Relaxed structures: P4/nmm SnO(001) on I-42d CuInS2(110)

6 cells of SnO(001) on 2 of CuInS2(110), with [100] along [1-10]; the film is strained by +2.4% and −2.5% in the plane and +0.7% along its normal. The learned potential PET-MAD placed the film on the substrate, for up to three pairs of terminations. DFT then relaxed up to 6 Å on each side of the interface, with the rest of the substrate held and the rest of the film rigid, and the same atoms of each slab alone.

The interface (24 Cu, 24 In, 60 O, 48 S and 60 Sn atoms), relaxed in r2SCAN+rVV10:
216
Lattice="4.4591 6.3681 0 -9.0945 6.3681 0 0 0 60.48" pbc="T T F"
S 1.046 3.769 7.354
S -1.272 10.137 7.354
S -1.075 0.843 7.478
S -3.393 7.211 7.478
In -5.427 5.997 8.086
In 1.35 5.997 8.086
Cu -0.854 2.984 8.154
Cu -3.172 9.352 8.154
Cu -4.719 3.312 9.335
Cu 2.058 3.312 9.335
S -2.435 3.916 9.423
S -4.753 10.284 9.423
In -9.027 6.399 9.503
In -2.251 6.399 9.503
S -6.765 7.344 9.643
S 0.012 7.344 9.643
S -5.639 4.064 11.328
S 1.138 4.064 11.328
In -1.183 3.179 11.437
Cu -5.688 6.367 11.437
Cu 1.089 6.367 11.437
In -3.501 9.547 11.437
S -3.504 7.072 11.563
S 3.273 7.072 11.563
S -6.908 7.072 13.274
S -0.131 7.072 13.274
Cu 0 0 13.387
In -4.547 3.184 13.387
In 2.229 3.184 13.387
Cu -2.318 6.368 13.387
S -2.231 4.072 13.5
S -4.549 10.441 13.5
S -1.072 0.888 15.218
S -3.39 7.256 15.218
Cu -1.159 3.184 15.331
In -5.706 6.368 15.331
In 1.071 6.368 15.331
Cu -3.477 9.552 15.331
S 1.028 3.888 15.443
S -1.29 10.256 15.443
S -2.36 3.888 17.161
S -4.678 10.256 17.161
In 0 0 17.274
Cu -4.547 3.184 17.274
Cu 2.23 3.184 17.274
In -2.318 6.368 17.274
S -6.778 7.256 17.387
S -0.001 7.257 17.387
S -5.619 4.072 19.105
S 1.157 4.073 19.105
In -1.159 3.184 19.218
Cu -5.706 6.368 19.218
Cu 1.071 6.368 19.218
In -3.477 9.552 19.218
S -3.519 7.072 19.33
S 3.257 7.072 19.33
S -6.908 7.072 21.048
S -0.131 7.072 21.048
Cu 0 0 21.161
In -4.547 3.184 21.161
In 2.23 3.184 21.161
Cu -2.318 6.368 21.161
S -2.231 4.072 21.274
S -4.549 10.441 21.274
S -1.072 0.888 22.992
S -3.39 7.256 22.992
Cu -1.159 3.184 23.105
In -5.706 6.368 23.105
In 1.071 6.368 23.105
Cu -3.477 9.552 23.105
S 1.028 3.888 23.217
S -1.29 10.256 23.217
S -2.452 3.959 24.863
Cu -6.764 9.452 24.947
S -4.601 10.199 24.979
In -4.563 12.681 24.997
Cu -4.631 3.257 25.14
In -2.381 6.433 25.119
S -0.064 7.325 25.117
S -6.703 7.186 25.226
S 1.154 4.129 26.611
In -1.102 3.17 26.761
Cu 1.022 6.403 26.888
S 3.214 7.086 26.93
S -5.616 4.111 27.045
In -3.487 9.576 27.139
Cu -5.729 6.432 27.263
S -3.487 7.078 27.293
Cu -0.002 0.104 28.715
In 2.055 3.249 28.691
In 0.189 9.239 28.726
Cu -1.974 6.202 28.781
S -2.01 3.906 28.911
S 0.198 6.829 28.936
S -7.011 7.207 28.992
S -4.774 10.597 29.008
Sn -1.135 0.845 31.095
Sn 1.067 4.055 31.28
Sn -7.125 5.058 31.348
Sn -2.098 6.269 31.402
Sn -4.894 8.211 31.374
Sn -4.302 3.064 31.574
O -0.052 2.472 32.229
O 2.172 5.634 32.234
O -0.449 5.111 32.348
O -2.689 1.932 32.41
O -8.742 6.176 32.376
O -6.527 9.366 32.439
O -3.103 4.589 32.521
O -0.878 7.783 32.506
O -6.07 6.666 32.564
O -3.837 9.862 32.571
O -5.665 4.02 32.84
O -3.449 7.208 32.831
Sn -1.518 3.482 33.532
Sn 0.712 6.672 33.527
Sn -7.656 7.759 33.536
Sn -5.395 10.975 33.541
Sn -4.604 5.666 33.843
Sn -2.4 8.829 33.838
Sn -1.158 0.863 36.181
Sn -4.189 2.986 36.181
Sn 1.072 4.047 36.181
Sn -7.221 5.109 36.181
Sn -1.96 6.17 36.181
Sn -4.991 8.293 36.181
O -0.044 2.454 37.292
O -3.076 4.577 37.292
O 2.186 5.638 37.292
O -6.107 6.699 37.292
O -0.846 7.761 37.292
O -3.877 9.883 37.292
O -2.674 1.924 37.377
O -5.706 4.047 37.377
O -0.445 5.108 37.377
O -8.737 6.169 37.377
O -3.476 7.231 37.377
O -6.508 9.353 37.377
Sn -1.559 3.517 38.488
Sn -4.59 5.639 38.488
Sn 0.671 6.701 38.488
Sn -7.622 7.762 38.488
Sn -2.361 8.823 38.488
Sn -5.393 10.946 38.488
Sn -1.158 0.863 40.984
Sn -4.189 2.986 40.984
Sn 1.072 4.047 40.984
Sn -7.221 5.109 40.984
Sn -1.96 6.17 40.984
Sn -4.991 8.293 40.984
O -0.044 2.454 42.095
O -3.076 4.577 42.095
O 2.186 5.638 42.095
O -6.107 6.699 42.095
O -0.846 7.761 42.095
O -3.877 9.883 42.095
O -2.674 1.924 42.18
O -5.706 4.047 42.18
O -0.445 5.108 42.18
O -8.737 6.169 42.18
O -3.476 7.231 42.18
O -6.508 9.353 42.18
Sn -1.559 3.517 43.291
Sn -4.59 5.639 43.291
Sn 0.671 6.701 43.291
Sn -7.622 7.762 43.291
Sn -2.361 8.823 43.291
Sn -5.393 10.946 43.291
Sn -1.158 0.863 45.787
Sn -4.189 2.986 45.787
Sn 1.072 4.047 45.787
Sn -7.221 5.109 45.787
Sn -1.96 6.17 45.787
Sn -4.991 8.293 45.787
O -0.044 2.454 46.898
O -3.076 4.577 46.898
O 2.186 5.638 46.898
O -6.107 6.699 46.898
O -0.846 7.761 46.898
O -3.877 9.883 46.898
O -2.674 1.924 46.983
O -5.706 4.047 46.983
O -0.445 5.108 46.983
O -8.737 6.169 46.983
O -3.476 7.231 46.983
O -6.508 9.353 46.983
Sn -1.559 3.517 48.094
Sn -4.59 5.639 48.094
Sn 0.671 6.701 48.094
Sn -7.622 7.762 48.094
Sn -2.361 8.823 48.094
Sn -5.393 10.946 48.094
Sn -1.158 0.872 50.691
Sn -4.189 2.995 50.691
Sn 1.072 4.056 50.691
Sn -7.221 5.118 50.691
Sn -1.96 6.179 50.691
Sn -4.991 8.302 50.691
O -0.045 2.465 51.798
O -3.077 4.587 51.798
O 2.184 5.649 51.798
O -6.108 6.71 51.798
O -0.847 7.771 51.798
O -3.879 9.894 51.798
O -2.674 1.933 51.893
O -5.706 4.055 51.893
O -0.445 5.117 51.893
O -8.737 6.178 51.893
O -3.476 7.24 51.893
O -6.508 9.362 51.893
Sn -1.559 3.526 53.009
Sn -4.591 5.649 53.009
Sn 0.67 6.71 53.009
Sn -7.622 7.771 53.009
Sn -2.361 8.833 53.009
Sn -5.393 10.955 53.009

The strained slab of P4/nmm SnO(001) alone (60 O and 60 Sn atoms), relaxed in r2SCAN+rVV10:
120
Lattice="4.4591 6.3681 0 -9.0945 6.3681 0 0 0 35.84" pbc="T T F"
Sn -1.137 0.855 7.096
Sn -4.169 2.977 7.095
Sn 1.093 4.038 7.094
Sn -7.2 5.1 7.095
Sn -1.938 6.161 7.095
Sn -4.97 8.284 7.095
O -0.022 2.447 8.207
O -3.053 4.568 8.207
O 2.208 5.63 8.207
O -6.085 6.691 8.207
O -0.824 7.753 8.207
O -3.856 9.876 8.207
O -2.653 1.917 8.3
O -5.685 4.039 8.299
O -0.422 5.099 8.299
O -8.716 6.161 8.299
O -3.454 7.223 8.299
O -6.486 9.345 8.299
Sn -1.537 3.508 9.407
Sn -4.569 5.63 9.406
Sn 0.692 6.692 9.406
Sn -7.601 7.753 9.406
Sn -2.34 8.815 9.406
Sn -5.371 10.937 9.407
Sn -1.135 0.85 11.972
Sn -4.167 2.972 11.972
Sn 1.094 4.034 11.972
Sn -7.198 5.095 11.972
Sn -1.937 6.156 11.972
Sn -4.969 8.279 11.972
O -0.021 2.441 13.083
O -3.053 4.563 13.083
O 2.208 5.625 13.083
O -6.084 6.686 13.083
O -0.823 7.747 13.083
O -3.855 9.87 13.083
O -2.651 1.91 13.168
O -5.683 4.033 13.168
O -0.422 5.095 13.168
O -8.714 6.156 13.168
O -3.453 7.217 13.168
O -6.485 9.34 13.168
Sn -1.536 3.503 14.279
Sn -4.568 5.626 14.279
Sn 0.693 6.687 14.279
Sn -7.599 7.748 14.279
Sn -2.338 8.81 14.279
Sn -5.37 10.932 14.279
Sn -1.135 0.85 16.775
Sn -4.167 2.972 16.775
Sn 1.094 4.034 16.775
Sn -7.198 5.095 16.775
Sn -1.937 6.156 16.775
Sn -4.969 8.279 16.775
O -0.021 2.441 17.886
O -3.053 4.563 17.886
O 2.208 5.625 17.886
O -6.084 6.686 17.886
O -0.823 7.747 17.886
O -3.855 9.87 17.886
O -2.651 1.91 17.971
O -5.683 4.033 17.971
O -0.422 5.095 17.971
O -8.714 6.156 17.971
O -3.453 7.217 17.971
O -6.485 9.34 17.971
Sn -1.536 3.503 19.082
Sn -4.568 5.626 19.082
Sn 0.693 6.687 19.082
Sn -7.599 7.748 19.082
Sn -2.338 8.81 19.082
Sn -5.37 10.932 19.082
Sn -1.135 0.85 21.578
Sn -4.167 2.972 21.578
Sn 1.094 4.034 21.578
Sn -7.198 5.095 21.578
Sn -1.937 6.156 21.578
Sn -4.969 8.279 21.578
O -0.021 2.441 22.689
O -3.053 4.563 22.689
O 2.208 5.625 22.689
O -6.084 6.686 22.689
O -0.823 7.747 22.689
O -3.855 9.87 22.689
O -2.651 1.91 22.774
O -5.683 4.033 22.774
O -0.422 5.095 22.774
O -8.714 6.156 22.774
O -3.453 7.217 22.774
O -6.485 9.34 22.774
Sn -1.536 3.503 23.885
Sn -4.568 5.626 23.885
Sn 0.693 6.687 23.885
Sn -7.599 7.748 23.885
Sn -2.338 8.81 23.885
Sn -5.37 10.932 23.885
Sn -1.135 0.859 26.482
Sn -4.167 2.981 26.482
Sn 1.095 4.043 26.482
Sn -7.198 5.104 26.482
Sn -1.937 6.166 26.482
Sn -4.969 8.288 26.482
O -0.022 2.451 27.589
O -3.054 4.574 27.589
O 2.207 5.635 27.589
O -6.085 6.696 27.589
O -0.824 7.758 27.589
O -3.856 9.88 27.589
O -2.651 1.919 27.684
O -5.683 4.042 27.684
O -0.422 5.103 27.684
O -8.714 6.165 27.684
O -3.453 7.226 27.684
O -6.485 9.349 27.684
Sn -1.537 3.513 28.799
Sn -4.568 5.635 28.799
Sn 0.693 6.697 28.799
Sn -7.6 7.758 28.799
Sn -2.339 8.819 28.799
Sn -5.37 10.942 28.799
